Relaxed structures from a DFT study of an O vacancy holding one H in amorphous In-Ga-Zn oxide (In:Ga:Zn = 2:1:2)

They can include metastable forms and reference structures, such as a clean host or a free molecule. Learned potentials proposed many of the starting structures, and made any amorphous part.

A periodic cell (Ga14HIn28O90Zn28, charge +1), relaxed in HSE06:
161
Lattice="12.817 0 0 0 12.817 0 0 0 12.817" pbc="T T T"
Zn 6.252 0.887 0.014
Ga 0.753 0.019 0.148
In 3.539 1.851 0.111
O 2.12 5.979 0.094
Ga 3.209 7.474 0.058
Zn 8.239 7.941 0.129
O 2.267 8.998 0.118
O 5.846 9.012 0.441
O 6.974 11.924 0.644
O 8.745 9.663 0.667
Zn 10.793 11.067 0.697
O 2.304 3.392 0.837
O 7.579 6.226 0.932
O 11.94 9.496 0.852
O 12.003 12.579 0.966
O 2.216 0.574 1.134
Zn 10.921 7.848 1.146
O 12.228 2.857 1.203
O 5.224 1.873 1.348
O 4.14 11.199 1.294
O 9.166 1.437 1.368
Zn 11.012 4.427 1.374
O 11.998 6.153 1.418
Zn 5.852 7.292 1.443
Ga 5.84 10.561 1.423
Zn 11.155 1.276 1.678
Zn 2.972 5.128 1.715
O 3.915 7.115 1.779
Zn 8.296 12.509 1.974
Ga 1.041 3.035 2.063
Ga 2.902 12.092 2.26
Zn 0.177 9.672 2.458
O 9.781 11.286 2.497
O 1.331 11.214 2.594
Ga 5.52 3.009 2.712
O 9.745 8.02 2.663
Ga 8.853 9.656 2.705
O 4.434 4.497 2.783
O 7.024 10.212 2.78
O 7.226 3.664 2.936
O 9.861 4.242 2.941
In 8.072 5.622 2.874
O 1.309 4.741 3.029
O 1.171 8.188 3.126
In 0.2 6.454 3.216
In 8.8 2.292 3.344
O 6.427 7.095 3.343
Zn 3.091 8.3 3.319
O 7.697 0.45 3.612
O 10.709 1.203 3.594
O 1.323 2.096 3.623
O 4.322 9.64 3.968
O 3.02 12.538 4.048
In 4.872 5.91 4.191
O 12.132 10.363 4.184
In 10.755 11.98 4.236
O 5.24 2.189 4.343
In 6.353 9.11 4.392
Ga 1.022 11.63 4.353
Zn 12.351 1.748 4.5
Zn 10.033 7.78 4.612
O 8.713 9.412 4.696
Zn 1.195 3.876 4.782
O 8.9 6.129 4.763
O 11.719 6.209 4.778
In 3.343 1.641 4.856
O 3.308 6.991 4.863
In 10.318 4.531 4.98
Ga 7.475 12.272 5.125
O 12.64 12.785 5.141
O 8.781 2.95 5.396
O 12.174 3.441 5.388
Zn 6.672 2.987 5.488
O 6.211 5.047 5.487
In 3.847 11.035 5.476
O 6.172 11.01 5.573
O 1.722 10.62 5.698
O 9.295 12.056 5.728
O 2.598 3.265 5.867
Zn 7.531 6.544 6.004
In 12.708 9.526 6.052
O 6.386 8.064 6.161
O 7.27 0.782 6.4
O 10.862 8.32 6.355
O 3.857 0.243 6.486
O 0.869 7.813 6.683
In 9.387 10.045 6.713
In 2.972 7.629 6.803
In 9.141 1.443 6.948
In 12.055 6.525 6.877
O 11.154 1.612 7.122
O 10.657 4.809 7.105
O 3.909 9.615 7.149
O 11.506 10.885 7.162
Zn 12.218 12.752 7.15
O 5.721 2.888 7.254
Ga 11.929 3.299 7.362
In 5.58 0.802 7.511
O 0.52 4.635 7.528
In 5.671 4.901 7.482
In 6.033 9.572 7.532
O 3.781 5.79 7.559
In 2.541 4.096 7.767
O 7.678 5.734 7.826
Zn 2.632 0.742 7.965
O 0.789 0.576 8.252
O 5.953 11.544 8.405
O 8.574 2.665 8.561
In 9.291 4.517 8.61
O 3.287 2.434 8.681
O 2.639 7.911 8.953
In 2.907 10.011 9.023
Zn 11.733 10.373 9.041
Zn 7.856 11.198 9.019
O 12.165 6.582 9.062
O 5.849 8.176 9.067
O 11.817 3.502 9.305
H 9.548 9.165 9.261
O 3.019 12.11 9.315
O 8.893 12.788 9.337
O 0.818 9.981 9.36
O 5.869 1.192 9.55
Ga 0.227 4.948 9.514
O 5.547 5.006 9.601
Zn 0.809 7.973 9.578
O 2.111 5.054 9.74
Zn 3.713 6.405 9.741
In 7.083 6.558 9.654
O 10.402 9.078 9.698
Zn 7.8 1.527 9.903
In 4.87 2.986 9.892
O 11.731 12.004 10.046
In 0.965 12.4 10.07
O 9.162 5.769 10.215
In 5.014 12.095 10.264
In 10.778 7.239 10.574
Ga 10.214 12.734 10.638
O 4.131 10.22 10.793
O 6.997 10.719 10.81
In 5.673 8.83 11.115
O 7.428 7.701 11.25
In 12.114 2.713 11.33
O 10.395 1.605 11.402
O 0.105 4.614 11.438
O 4.312 7.199 11.439
O 12.734 7.787 11.357
O 0.736 1.221 11.515
O 3.881 3.355 11.576
Zn 2.281 4.42 11.684
O 7.503 1.937 11.769
O 4.595 0.323 11.944
O 1.312 11.36 11.966
O 9.63 11.766 12.08
Zn 8.808 5.51 12.267
Zn 0.519 9.461 12.264
Ga 8.056 10.894 12.28
O 10.021 7.073 12.448
Zn 3.158 10.645 12.465
Ga 9.084 2.293 12.559
Zn 0.237 6.26 12.585
O 9.796 3.961 12.709

A periodic cell (Ga14HIn28O90Zn28, charge +1), relaxed in r2SCAN:
161
Lattice="12.817 0 0 0 12.817 0 0 0 12.817" pbc="T T T"
Zn 6.217 0.867 0.051
O 2.167 5.949 0.118
Ga 3.176 7.497 0.116
Ga 0.689 12.805 0.09
In 3.526 1.837 0.151
O 2.258 9.037 0.249
O 5.833 8.994 0.535
O 8.707 9.617 0.658
Zn 10.745 11.03 0.651
O 7.581 6.241 0.847
O 11.907 9.464 0.806
O 6.917 11.95 0.762
O 2.309 3.396 0.854
O 11.949 12.537 0.939
O 2.122 0.585 1.093
O 12.219 2.829 1.109
Zn 10.908 7.811 1.126
O 4.088 11.194 1.254
O 9.141 1.437 1.364
O 5.203 1.847 1.421
Zn 11.009 4.408 1.351
O 11.999 6.13 1.387
Zn 5.854 7.215 1.451
Ga 5.766 10.559 1.518
Zn 11.126 1.262 1.63
Zn 2.997 5.109 1.762
O 3.924 7.088 1.795
Ga 1.016 3.004 2.036
Zn 8.28 12.516 2.028
Ga 2.847 12.106 2.193
Zn 0.159 9.646 2.398
O 1.287 11.214 2.541
O 9.75 11.243 2.453
O 9.685 7.876 2.604
Ga 8.83 9.583 2.656
Ga 5.564 3.013 2.757
In 8.159 5.705 2.826
O 7.025 10.226 2.801
O 7.249 3.738 2.91
O 9.895 4.252 2.93
O 4.429 4.471 2.857
O 1.297 4.705 3.002
In 0.235 6.447 3.184
O 1.169 8.215 3.151
In 8.785 2.333 3.342
Zn 3.111 8.307 3.256
O 6.44 7.055 3.354
O 10.696 1.226 3.545
O 7.669 0.507 3.63
O 1.29 2.062 3.591
O 4.346 9.676 3.854
O 3.071 12.585 3.94
O 12.11 10.346 4.138
In 10.723 11.996 4.166
In 4.897 5.843 4.313
In 6.349 9.038 4.341
Ga 0.912 11.603 4.286
O 5.321 2.251 4.437
Zn 12.337 1.73 4.466
Zn 10.13 7.7 4.533
O 8.722 9.293 4.592
In 3.36 1.672 4.766
Zn 1.14 3.875 4.775
O 8.939 6.127 4.784
O 11.789 6.106 4.757
O 3.331 7.037 4.777
In 10.323 4.497 5.008
O 12.587 12.774 5.119
Ga 7.462 12.347 5.151
In 3.801 11.097 5.335
O 8.772 2.951 5.428
O 12.163 3.373 5.411
O 6.144 11.054 5.485
Zn 6.71 3.131 5.577
O 6.333 5.148 5.613
O 1.725 10.646 5.611
O 2.659 3.335 5.725
O 9.283 12.058 5.683
Zn 7.594 6.705 5.987
In 12.801 9.462 6.01
O 6.267 8.111 6.218
O 11.011 8.238 6.216
O 3.814 0.259 6.418
O 7.215 0.758 6.505
In 9.58 9.976 6.513
O 0.967 7.775 6.723
In 3.061 7.6 6.756
In 12.162 6.442 6.859
In 9.086 1.44 7.025
O 10.7 4.774 7.136
O 3.852 9.666 7.094
O 11.568 10.805 7.129
Zn 12.129 12.684 7.122
O 11.105 1.558 7.154
O 3.867 5.755 7.313
In 5.927 9.905 7.277
O 5.889 3.076 7.393
Ga 11.949 3.219 7.391
In 5.443 1.019 7.525
O 0.595 4.535 7.484
In 2.676 4.071 7.66
In 5.849 5.14 7.673
Zn 2.517 0.662 7.859
O 7.832 6.101 7.913
H 8.179 9.541 7.999
O 0.689 0.569 8.209
O 5.812 11.682 8.416
O 3.413 2.3 8.464
O 8.586 2.72 8.636
In 9.258 4.591 8.606
O 7.441 9.408 8.693
O 12.368 6.514 9.04
O 2.833 7.858 8.953
In 2.828 10.002 8.971
Zn 11.511 10.11 9.011
O 11.908 3.431 9.315
O 0.731 9.873 9.272
Zn 7.579 11.377 9.324
O 2.882 12.096 9.289
O 8.804 12.813 9.328
In 8.366 7.581 9.363
Ga 0.341 4.845 9.474
Zn 0.951 7.885 9.48
O 10.218 8.692 9.464
O 5.821 1.23 9.607
O 5.295 5.048 9.648
O 2.213 4.942 9.688
Zn 7.732 1.599 9.929
In 4.821 3.045 9.854
Zn 3.747 6.284 9.879
O 11.586 11.795 9.989
In 0.802 12.312 9.999
O 9.419 5.835 10.215
In 4.836 12.176 10.261
In 11.079 7.222 10.626
Ga 10.157 12.692 10.61
O 4.071 10.189 10.733
O 6.765 10.812 11.024
O 7.31 7.751 11.083
In 5.609 8.868 11.268
O 0.623 1.144 11.441
O 10.355 1.557 11.381
In 12.066 2.721 11.373
O 0.172 4.599 11.432
O 0.156 7.744 11.372
O 4.272 7.271 11.485
O 3.806 3.273 11.553
Zn 2.263 4.371 11.714
O 7.45 1.929 11.807
O 1.266 11.314 11.918
O 4.535 0.263 12.032
O 9.548 11.745 12.067
Zn 8.853 5.517 12.185
Zn 0.538 9.452 12.261
O 10.018 7.127 12.398
Zn 3.126 10.652 12.431
Ga 7.966 10.926 12.391
Ga 9.058 2.278 12.546
O 9.828 3.945 12.645
Zn 0.296 6.206 12.618
Zn 8.199 7.934 12.796

A periodic cell (Ga14HIn28O90Zn28, charge +1), relaxed in HSE06:
161
Lattice="12.817 0 0 0 12.817 0 0 0 12.817" pbc="T T T"
Zn 6.24 0.883 0.036
O 2.171 5.934 0.105
Ga 3.187 7.474 0.098
Ga 0.709 12.79 0.087
In 3.537 1.822 0.172
O 2.268 9.009 0.214
O 5.833 8.996 0.529
O 8.696 9.612 0.665
Zn 10.769 11.035 0.676
O 11.918 9.458 0.821
O 6.933 11.96 0.759
O 2.324 3.375 0.885
O 7.582 6.245 0.871
O 11.98 12.539 0.953
O 2.15 0.551 1.085
O 12.223 2.838 1.146
Zn 10.898 7.806 1.111
Zn 11.001 4.401 1.345
O 4.095 11.19 1.254
O 9.147 1.452 1.363
O 5.232 1.887 1.39
O 11.999 6.127 1.379
Zn 5.854 7.222 1.457
Ga 5.781 10.571 1.49
Zn 11.137 1.262 1.623
Zn 2.997 5.101 1.762
O 3.922 7.089 1.783
Zn 8.286 12.527 2.041
Ga 1.015 3.016 2.054
Ga 2.863 12.094 2.215
Zn 0.175 9.642 2.413
O 9.748 11.241 2.457
O 9.7 7.894 2.605
O 1.312 11.205 2.575
Ga 5.562 3.03 2.745
Ga 8.825 9.584 2.658
O 4.46 4.506 2.842
In 8.149 5.702 2.837
O 7.013 10.227 2.791
O 9.886 4.263 2.937
O 7.248 3.74 2.967
O 1.296 4.715 3.011
O 1.166 8.18 3.122
In 0.213 6.436 3.174
In 8.802 2.337 3.337
Zn 3.104 8.296 3.27
O 6.441 7.071 3.358
O 10.692 1.211 3.539
O 7.683 0.524 3.645
O 1.283 2.067 3.6
O 4.326 9.673 3.891
O 3.112 12.597 3.948
O 12.119 10.345 4.15
In 10.728 11.986 4.158
In 4.902 5.877 4.291
In 6.335 9.064 4.336
Ga 0.896 11.586 4.305
O 5.3 2.257 4.407
Zn 12.328 1.725 4.458
Zn 10.099 7.723 4.543
O 8.703 9.294 4.582
In 3.369 1.667 4.795
Zn 1.133 3.864 4.777
O 8.925 6.131 4.785
O 11.802 6.096 4.762
O 3.342 7.036 4.803
In 10.325 4.521 5
O 12.575 12.768 5.115
Ga 7.491 12.338 5.153
In 3.79 11.102 5.348
O 8.777 2.974 5.412
O 12.144 3.372 5.404
Zn 6.7 3.18 5.503
O 6.139 11.076 5.479
O 6.298 5.181 5.617
O 1.719 10.652 5.628
O 9.3 12.021 5.646
O 2.643 3.317 5.738
Zn 7.568 6.721 5.988
In 12.784 9.477 6.037
O 6.263 8.148 6.198
O 11.017 8.237 6.213
O 3.831 0.268 6.44
O 7.271 0.707 6.543
In 9.536 9.981 6.532
O 0.966 7.794 6.718
In 12.165 6.458 6.849
In 3.056 7.614 6.766
In 9.086 1.513 7.002
O 10.687 4.783 7.136
O 3.863 9.675 7.11
O 11.555 10.802 7.141
Zn 12.12 12.691 7.121
O 11.095 1.572 7.156
O 5.913 3.054 7.315
In 5.937 9.928 7.26
Ga 11.938 3.241 7.368
O 3.857 5.775 7.359
In 5.485 1.015 7.502
O 0.587 4.569 7.453
In 2.656 4.097 7.649
In 5.825 5.095 7.665
Zn 2.534 0.673 7.904
O 7.788 6.106 7.919
H 8.131 9.521 8.038
O 0.701 0.504 8.219
O 5.822 11.682 8.427
O 3.392 2.343 8.454
O 8.6 2.743 8.634
In 9.213 4.624 8.567
O 7.388 9.37 8.708
O 2.823 7.873 8.949
O 12.362 6.517 9.033
In 2.844 10.002 8.98
Zn 11.48 10.122 9.015
O 11.975 3.405 9.283
O 0.744 9.89 9.279
Zn 7.586 11.36 9.329
O 2.897 12.086 9.309
In 8.35 7.58 9.37
O 8.797 12.807 9.395
Ga 0.343 4.856 9.458
Zn 0.941 7.901 9.482
O 10.198 8.684 9.475
O 5.81 1.248 9.578
O 5.286 4.991 9.633
O 2.202 4.949 9.682
Zn 7.73 1.603 9.916
In 4.772 3.018 9.87
Zn 3.752 6.276 9.851
O 11.579 11.784 10.021
In 0.8 12.259 9.997
O 9.414 5.836 10.184
In 4.843 12.177 10.255
In 11.064 7.217 10.611
Ga 10.16 12.692 10.643
O 4.099 10.188 10.729
O 6.791 10.791 11.04
O 7.301 7.725 11.087
In 12.109 2.679 11.298
In 5.621 8.865 11.273
O 0.635 1.11 11.429
O 10.385 1.565 11.398
O 0.163 4.569 11.418
O 0.129 7.728 11.366
O 4.279 7.272 11.462
O 3.754 3.229 11.55
Zn 2.243 4.354 11.713
O 7.476 1.942 11.795
O 1.27 11.298 11.92
O 4.567 0.288 12.008
O 9.566 11.751 12.104
Zn 8.835 5.524 12.171
Zn 0.537 9.43 12.271
O 10.012 7.122 12.378
Zn 3.131 10.631 12.43
Ga 7.985 10.93 12.4
Ga 9.073 2.289 12.544
Zn 0.297 6.185 12.608
O 9.789 3.964 12.667
Zn 8.199 7.933 12.796

A periodic cell (Ga14HIn28O90Zn28, charge +1), relaxed in r2SCAN:
161
Lattice="12.817 0 0 0 12.817 0 0 0 12.817" pbc="T T T"
Zn 8.258 7.851 0.014
Ga 0.701 0.184 0.131
Zn 6.188 0.771 0.115
In 3.527 2.018 0.138
O 1.952 6.136 0.089
Ga 3.093 7.584 0.079
O 2.066 9.113 0.136
O 5.765 9.038 0.545
O 11.988 9.532 0.596
O 8.754 9.55 0.678
Zn 10.835 11.089 0.708
O 2.279 3.559 0.844
O 6.889 11.895 0.85
O 7.636 6.19 0.9
Zn 10.879 7.929 0.901
O 11.971 12.645 0.952
O 2.149 0.768 1.13
O 4.121 11.339 1.157
O 12.23 2.868 1.265
O 11.936 6.221 1.336
O 5.184 1.88 1.402
Zn 11.044 4.466 1.441
Zn 5.872 7.285 1.406
O 9.112 1.387 1.454
Zn 11.118 1.297 1.74
Zn 2.932 5.253 1.726
O 3.888 7.14 1.739
Zn 0.75 9.531 1.729
Ga 5.617 10.418 1.785
Ga 1.059 3.083 2.081
Zn 8.212 12.405 2.148
Ga 2.919 12.25 2.161
O 1.377 11.254 2.387
O 9.809 11.241 2.491
O 9.836 7.943 2.575
Ga 5.503 3.048 2.736
Ga 8.94 9.57 2.652
O 4.423 4.551 2.767
O 9.856 4.202 2.946
In 8.115 5.632 2.871
O 7.17 10.196 2.854
O 7.226 3.662 3.005
O 1.31 4.795 3.072
In 0.198 6.54 3.102
O 1.271 8.252 3.057
Zn 3.211 8.417 3.228
O 6.485 7.108 3.293
In 8.79 2.235 3.403
O 4.602 9.801 3.513
O 1.361 2.117 3.616
O 10.708 1.159 3.659
O 7.819 0.334 3.85
O 3.293 12.595 3.896
O 12.114 10.312 4.128
Ga 0.863 11.438 4.121
In 4.914 5.945 4.185
In 10.733 11.924 4.266
O 5.258 2.27 4.394
In 6.563 9.021 4.445
Zn 12.396 1.715 4.489
Zn 10.162 7.665 4.506
O 11.775 6.117 4.694
In 3.328 1.663 4.782
Zn 1.149 3.896 4.815
O 8.938 6.108 4.785
O 3.602 7.34 4.809
O 8.845 9.245 4.782
In 10.317 4.468 5.003
O 12.727 12.738 5.05
O 1.874 10.512 5.342
In 3.948 11.07 5.287
Ga 7.561 12.106 5.332
O 8.767 2.897 5.434
Zn 6.743 3.173 5.388
O 12.153 3.377 5.409
O 6.282 5.143 5.469
O 6.181 10.874 5.642
In 0.108 9.377 5.847
O 2.517 3.186 5.901
O 9.37 11.748 5.895
Zn 7.664 6.529 6.126
O 11.089 8.198 6.206
O 6.488 8.06 6.264
O 3.895 0.238 6.424
O 0.988 7.66 6.543
O 7.357 0.486 6.704
In 9.897 9.83 6.729
In 12.136 6.382 6.813
In 3.053 7.619 6.783
Zn 12.322 12.748 7.041
In 9.104 1.476 7.09
O 11.142 1.527 7.145
O 10.606 4.763 7.117
O 3.82 9.682 7.077
O 11.864 10.822 7.069
O 5.969 2.971 7.191
O 3.71 5.687 7.228
Ga 11.832 3.24 7.427
In 5.535 0.997 7.465
In 5.644 4.958 7.461
O 0.475 4.479 7.592
In 5.872 9.507 7.601
Zn 2.63 0.741 7.826
In 2.537 4.047 7.801
O 7.601 5.774 7.922
O 0.788 0.767 8.179
O 5.927 11.41 8.505
O 3.48 2.37 8.577
O 8.642 2.724 8.64
In 9.293 4.633 8.837
O 12.259 6.627 8.929
O 2.678 7.906 8.924
O 10.157 9.376 8.893
In 2.859 10.039 9.021
Zn 11.802 10.423 9.004
O 5.649 8.118 9.132
H 9.669 6.511 9.208
O 2.936 12.165 9.255
O 8.931 0.022 9.359
O 11.574 3.627 9.389
Zn 7.613 11.557 9.397
O 5.922 1.196 9.529
Ga 0.152 4.966 9.515
O 5.211 5.073 9.548
Zn 0.838 7.887 9.473
O 0.812 9.921 9.576
O 2.076 5.081 9.707
Zn 3.671 6.425 9.839
In 6.892 6.445 9.832
Zn 7.839 1.697 9.992
In 4.889 2.983 9.995
O 11.77 12.015 10.078
In 0.94 12.696 10.063
In 10.625 7.687 10.181
In 4.882 12.181 10.272
O 8.121 4.904 10.569
Ga 10.212 12.675 10.7
O 4.029 10.277 10.807
O 6.833 10.85 11.029
O 7.446 7.911 11.135
O 12.572 7.914 11.17
In 5.624 8.928 11.175
O 0.088 4.698 11.433
O 0.623 1.427 11.527
O 10.327 1.527 11.477
In 11.873 2.892 11.487
O 4.244 7.297 11.51
O 3.821 3.517 11.587
Zn 2.173 4.529 11.714
Zn 0.438 9.687 11.768
O 4.537 0.538 11.879
O 7.449 1.85 11.867
O 1.32 11.562 11.911
O 10.031 7.074 12.131
O 9.579 11.654 12.087
Zn 8.871 5.395 12.23
Zn 0.065 6.426 12.429
Zn 3.074 10.741 12.454
Ga 7.956 10.884 12.484
Ga 9.034 2.243 12.637
O 9.985 3.854 12.694

A periodic cell (Ga14HIn28O90Zn28, charge +1), relaxed in HSE06:
161
Lattice="12.817 0 0 0 12.817 0 0 0 12.817" pbc="T T T"
Zn 8.251 7.852 0.005
Ga 0.713 0.169 0.128
Zn 6.215 0.782 0.099
In 3.537 1.99 0.144
O 1.956 6.118 0.082
Ga 3.088 7.569 0.078
O 2.069 9.101 0.133
O 5.756 9.039 0.555
O 11.993 9.524 0.602
O 8.738 9.539 0.701
Zn 10.847 11.084 0.739
O 2.297 3.529 0.866
O 7.638 6.188 0.916
Zn 10.871 7.925 0.897
O 6.897 11.909 0.868
O 11.995 12.636 0.964
O 2.171 0.735 1.12
O 4.118 11.331 1.173
O 12.233 2.869 1.3
O 11.935 6.219 1.33
O 5.214 1.919 1.367
Zn 11.04 4.453 1.426
Zn 5.869 7.286 1.414
O 9.111 1.407 1.459
Zn 11.121 1.289 1.728
Zn 2.931 5.242 1.72
O 3.88 7.145 1.739
Zn 0.758 9.524 1.731
Ga 5.615 10.416 1.791
Ga 1.059 3.093 2.094
Ga 2.917 12.232 2.182
Zn 8.204 12.406 2.186
O 1.384 11.24 2.415
O 9.803 11.232 2.512
O 9.844 7.945 2.577
Ga 5.496 3.065 2.719
O 4.459 4.589 2.737
Ga 8.934 9.561 2.669
O 9.848 4.215 2.946
In 8.115 5.637 2.874
O 7.164 10.204 2.859
O 1.26 8.228 3.048
O 7.218 3.667 3.073
O 1.306 4.803 3.072
In 0.184 6.531 3.093
Zn 3.2 8.411 3.245
O 6.491 7.129 3.303
In 8.812 2.241 3.399
O 4.595 9.803 3.535
O 1.36 2.121 3.623
O 10.705 1.141 3.652
O 7.826 0.36 3.882
O 3.289 12.6 3.912
Ga 0.858 11.433 4.139
In 4.909 5.981 4.153
O 12.113 10.315 4.156
In 10.733 11.919 4.271
O 5.218 2.29 4.365
Zn 12.388 1.71 4.478
Zn 10.152 7.659 4.507
In 6.556 9.057 4.455
O 11.785 6.114 4.699
In 3.314 1.668 4.785
Zn 1.133 3.9 4.819
O 8.928 6.098 4.786
O 3.584 7.326 4.825
O 8.835 9.226 4.777
In 10.325 4.485 4.996
O 12.717 12.736 5.048
Zn 6.738 3.249 5.296
In 3.95 11.083 5.298
O 8.785 2.929 5.411
O 12.136 3.376 5.397
O 1.876 10.52 5.358
Ga 7.567 12.119 5.355
O 6.233 5.194 5.471
O 6.167 10.908 5.637
O 2.53 3.212 5.882
In 0.105 9.391 5.867
O 9.368 11.702 5.873
Zn 7.628 6.555 6.104
O 11.093 8.195 6.202
O 6.502 8.115 6.268
O 3.919 0.264 6.431
O 0.978 7.682 6.557
In 9.907 9.817 6.716
O 7.396 0.473 6.755
In 12.14 6.387 6.813
In 3.035 7.628 6.786
Zn 12.309 12.758 7.037
O 11.127 1.538 7.126
In 9.094 1.561 7.053
O 6.065 2.998 7.128
O 10.598 4.758 7.128
O 3.809 9.685 7.091
O 11.853 10.818 7.074
O 3.709 5.717 7.281
In 5.558 1.066 7.42
Ga 11.836 3.247 7.417
O 0.481 4.519 7.529
In 5.624 4.945 7.456
In 5.843 9.489 7.627
In 2.526 4.069 7.775
Zn 2.651 0.74 7.854
O 7.552 5.802 7.91
O 0.802 0.71 8.187
O 3.52 2.406 8.507
O 5.959 11.353 8.544
O 8.696 2.728 8.664
In 9.202 4.675 8.768
O 12.26 6.608 8.926
O 2.662 7.919 8.919
O 10.153 9.352 8.878
In 2.854 10.037 9.037
Zn 11.782 10.431 9.007
O 5.621 8.097 9.145
H 9.678 6.519 9.171
O 2.947 12.157 9.268
O 8.922 0.003 9.438
O 11.715 3.546 9.357
Zn 7.637 11.507 9.44
O 5.906 1.213 9.49
Ga 0.173 4.955 9.497
O 5.212 5.035 9.544
Zn 0.821 7.896 9.463
O 0.809 9.927 9.571
O 2.074 5.06 9.691
Zn 3.674 6.434 9.809
In 6.849 6.442 9.838
Zn 7.84 1.666 9.975
In 4.858 2.966 9.997
O 11.763 12.001 10.106
In 0.933 12.66 10.065
In 10.625 7.673 10.17
In 4.892 12.177 10.252
O 8.117 4.939 10.538
Ga 10.216 12.667 10.747
O 4.037 10.28 10.803
O 7.4 7.883 11.149
O 6.842 10.821 11.069
O 12.56 7.904 11.162
In 5.611 8.925 11.188
In 11.908 2.859 11.422
O 0.082 4.679 11.424
O 0.635 1.397 11.519
O 10.366 1.518 11.519
O 4.228 7.298 11.503
O 3.774 3.46 11.569
Zn 2.158 4.507 11.714
Zn 0.435 9.67 11.777
O 4.57 0.543 11.853
O 7.476 1.861 11.855
O 1.325 11.55 11.909
O 10.017 7.089 12.11
O 9.584 11.647 12.13
Zn 8.865 5.399 12.21
Zn 0.065 6.405 12.419
Zn 3.081 10.73 12.457
Ga 7.959 10.884 12.52
Ga 9.05 2.253 12.636
O 9.972 3.867 12.685
